Relaxed crystal structures

BaCaMg2 (P4/mmm), relaxed in r2SCAN:
{"group": "P4/mmm", "cell": {"a": 4.18, "c": 8.335}, "sites": [["Ba", "1a", 0, 0, 0], ["Ca", "1b", 0, 0, 0.5], ["Mg", "2h", 0.5, 0.5, 0.2887]]}

LiBa2Mg3 (P63/mmc), relaxed in r2SCAN:
{"group": "P6_3/mmc", "cell": {"a": 6.618, "c": 10.782}, "sites": [["Ba", "4f", "1/3", "2/3", 0.0598], ["Li", "2a", 0, 0, 0], ["Mg", "6h", 0.8391, 0.6782, 0.25]]}

LiBaMg (Imma), relaxed in r2SCAN:
{"group": "Imma", "cell": {"a": 6.61, "b": 6.691, "c": 9.447}, "sites": [["Ba", "4e", 0, 0.25, 0.6226], ["Li", "4a", 0, 0, 0], ["Mg", "4c", 0.25, 0.25, 0.25]]}

LiBaMg (Cmcm), relaxed in r2SCAN:
{"group": "Cmcm", "cell": {"a": 6.715, "b": 11.632, "c": 10.573}, "sites": [["Ba", "8f", 0, 0.3347, 0.0569], ["Li", "4a", 0, 0, 0], ["Li", "4c", 0, 0.8397, 0.25], ["Mg", "8g", 0.2381, 0.0795, 0.25]]}

LiBaMg (P4122), relaxed in r2SCAN:
{"group": "P4_122", "cell": {"a": 6.649, "c": 9.488}, "sites": [["Ba", "4c", 0.2515, 0.2515, 0.375], ["Li", "4a", 0, 0.2606, 0], ["Mg", "4b", 0.5, 0.2582, 0]]}

LiBa2Mg3 (R-3m), relaxed in r2SCAN:
{"group": "R-3m", "cell": {"a": 6.6, "c": 16.456}, "sites": [["Ba", "6c", 0, 0, 0.3764], ["Li", "3a", 0, 0, 0], ["Mg", "9d", 0.5, 0, 0.5]]}
